Relaxed structures from a DFT study of a (110) superlattice of rutile TiO2 and ZrO2; 3 and 1 cation planes in turn, stress-free

They can include metastable forms, forms that only their symmetry keeps from distorting, and reference structures, such as a clean host or a free molecule. Many lattices were held, and may come from another functional. Learned potentials proposed many of the starting structures, and made any amorphous part.

A crystal, started in the rutile structure (Ti3ZrO8), loosely relaxed in PBEsol with the lattice free:
{"group": "P2_1", "cell": {"a": 6.617, "b": 6.112, "c": 13.126, "beta": 90.02}, "sites": [["O", "2a", 0.0011, 0.4879, 0.3526], ["O", "2a", 0.0025, 0.4907, 0.6485], ["O", "2a", 0.0081, 0.4878, 0.8397], ["O", "2a", 0.009, 0.4903, 0.1621], ["O", "2a", 0.1957, 0.7603, 0.9984], ["O", "2a", 0.1959, 0.2181, 0.9993], ["O", "2a", 0.1977, 0.7427, 0.4996], ["O", "2a", 0.1986, 0.2386, 0.5002], ["O", "2a", 0.3008, 0.234, 0.2551], ["O", "2a", 0.301, 0.2323, 0.7452], ["O", "2a", 0.3042, 0.7474, 0.2556], ["O", "2a", 0.3043, 0.7463, 0.7452], ["O", "2a", 0.4823, 0.4929, 0.1058], ["O", "2a", 0.4866, 0.4916, 0.894], ["O", "2a", 0.4971, 0.4912, 0.5962], ["O", "2a", 0.4972, 0.4906, 0.4038], ["Ti", "2a", 0.0006, 0.0286, 0.5], ["Ti", "2a", 0.003, 0.7639, 0.2545], ["Ti", "2a", 0.0078, 0.7618, 0.7418], ["Ti", "2a", 0.4945, 0.0254, 0.2548], ["Ti", "2a", 0.4984, 0.0259, 0.745], ["Ti", "2a", 0.499, 0.767, 0.4998], ["Zr", "2a", 0.0269, 0.4894, 0.0028], ["Zr", "2a", 0.5, 0.744, 0.9995]]}

A crystal, started in the rutile structure (32 O, 12 Ti and 4 Zr atoms), loosely relaxed in PBEsol with the lattice free:
48
Lattice="-0.0212 0.0215 6.0751 4.7526 -4.7446 -0.033 9.2602 9.2439 0.0006" pbc="T T T"
O 3.338 -1.457 -0.009
O 7.938 -1.543 -0.032
O 1.438 1.435 0
Zr 9.33 4.545 -0.014
O 5.98 5.931 0.003
O 10.857 6.018 -0.007
O 7.943 7.919 0.003
Ti 9.25 -0.09 0.098
Ti 4.595 0.025 0.099
O 3.889 -3.764 1.527
Ti 2.589 -2.472 1.515
Ti 6.927 -2.281 1.486
O 5.63 -0.992 1.468
O 0.965 -0.85 1.501
O 8.437 0.73 1.512
O 3.792 0.835 1.531
Ti 6.807 2.324 1.502
O 5.504 3.628 1.478
O 10.253 3.6 1.509
O 8.409 5.513 1.5
Zr 6.958 6.932 1.522
Ti 0.163 -0.036 2.936
O 7.927 -1.532 3.005
O 3.327 -1.447 3.029
O 6.056 1.326 3.02
O 1.428 1.446 3.038
O 7.8 3.09 3.019
Zr 9.32 4.556 3.023
O 5.969 5.941 3.04
O 10.846 6.029 3.03
O 7.932 7.93 3.041
Ti 9.239 -0.079 3.135
Ti 4.584 0.036 3.136
Ti 6.916 -2.27 4.524
O 5.619 -0.981 4.506
O 0.954 -0.84 4.538
O 8.427 0.741 4.55
Ti 6.796 2.335 4.54
O 5.494 3.638 4.515
O 10.242 3.611 4.547
O 8.398 5.523 4.538
O 3.879 -3.754 4.565
Ti 2.578 -2.462 4.553
O 3.781 0.846 4.569
Zr 6.948 6.943 4.559
Ti 0.152 -0.025 5.974
O 6.045 1.336 6.058
O 7.79 3.101 6.057

A crystal, started in the rutile structure (Ti3ZrO8), relaxed in PBEsol with the lattice free:
{"group": "Pm", "cell": {"a": 3.037, "b": 13.08, "c": 6.722, "beta": 90.49}, "sites": [["O", "1a", 0.4944, 0, 0.304], ["O", "1a", 0.5007, 0, 0.6997], ["O", "1b", 0.4937, 0.5, 0.6908], ["O", "1b", 0.5067, 0.5, 0.306], ["O", "2c", 0.0009, 0.1068, 0.0012], ["O", "2c", 0.0013, 0.4051, 0.0047], ["O", "2c", 0.4889, 0.2558, 0.197], ["O", "2c", 0.5051, 0.2564, 0.8121], ["O", "2c", 0.9967, 0.1618, 0.4977], ["O", "2c", 0.9971, 0.3515, 0.4984], ["Ti", "1b", 0.5024, 0.5, 0.0351], ["Ti", "1b", 0.972, 0.5, 0.5239], ["Ti", "2c", 0.034, 0.2563, 0.9809], ["Ti", "2c", 0.4964, 0.2563, 0.4698], ["Zr", "1a", 0.502, 0, 0.0021], ["Zr", "1a", 0.9975, 0, 0.5021]]}

A crystal, started in the rutile structure (Ti3ZrO8), relaxed in r2SCAN+rVV10 with the lattice free:
{"group": "Pm", "cell": {"a": 3.047, "b": 13.077, "c": 6.697, "beta": 90.36}, "sites": [["O", "1a", 0.4957, 0, 0.3041], ["O", "1a", 0.5002, 0, 0.6996], ["O", "1b", 0.4955, 0.5, 0.6924], ["O", "1b", 0.5042, 0.5, 0.3064], ["O", "2c", 0.0008, 0.107, 0.001], ["O", "2c", 0.0009, 0.405, 0.0047], ["O", "2c", 0.4916, 0.2558, 0.1966], ["O", "2c", 0.5037, 0.2564, 0.8106], ["O", "2c", 0.9971, 0.1619, 0.4977], ["O", "2c", 0.9974, 0.3517, 0.4984], ["Ti", "1b", 0.5017, 0.5, 0.0339], ["Ti", "1b", 0.9787, 0.5, 0.5241], ["Ti", "2c", 0.0287, 0.2564, 0.9809], ["Ti", "2c", 0.4967, 0.2565, 0.4712], ["Zr", "1a", 0.5019, 0, 0.0021], ["Zr", "1a", 0.998, 0, 0.5022]]}

A crystal, started in the rutile structure (32 O, 12 Ti and 4 Zr atoms), relaxed in LDA with the lattice free:
48
Lattice="-0.0129 0.0134 6.0342 4.6558 -4.6565 -0.0206 9.18 9.1814 0.0007" pbc="T T T"
O 6.071 -3.237 -0.014
O 3.264 -1.404 -0.005
O 10.474 1.337 0.033
O 7.76 3.033 -0.008
Ti 4.646 -4.538 0.079
Ti 9.118 -0.062 0.086
O 8.302 5.478 1.344
O 0.943 -0.881 1.436
O 5.438 3.614 1.439
O 3.793 -3.72 1.532
Ti 2.287 -2.19 1.493
O 5.531 -0.938 1.485
O 8.27 0.765 1.532
O 3.72 0.874 1.498
Ti 2.419 2.176 1.511
Ti 6.768 2.294 1.495
Zr 6.947 6.947 1.511
O 10.137 3.653 1.64
Ti 4.709 -0.126 2.921
O 3.238 -1.382 2.991
O 5.964 1.346 3.009
O 1.44 1.394 3.008
O 3.19 3.143 3.025
O 7.671 3.125 2.991
Zr 9.069 4.698 3.001
O 5.977 5.825 2.963
O 10.638 6.095 3.009
Ti 4.625 -4.524 3.106
Ti 9.106 -0.044 3.088
O 7.941 7.784 3.07
O 10.108 3.636 4.366
O 3.806 -3.678 4.491
Ti 2.27 -2.159 4.516
O 5.514 -0.94 4.482
O 0.962 -0.839 4.544
O 8.293 0.798 4.489
O 3.701 0.871 4.544
Ti 2.396 2.175 4.526
Ti 6.747 2.319 4.516
O 5.449 3.651 4.543
Zr 6.81 6.824 4.527
O 8.277 5.465 4.652
Ti 4.701 -0.117 5.937
O 7.805 -1.476 6.003
O 5.973 1.333 6.01
O 12.416 3.301 5.96
Zr 9.34 4.423 6.018
O 10.717 6.018 6.009
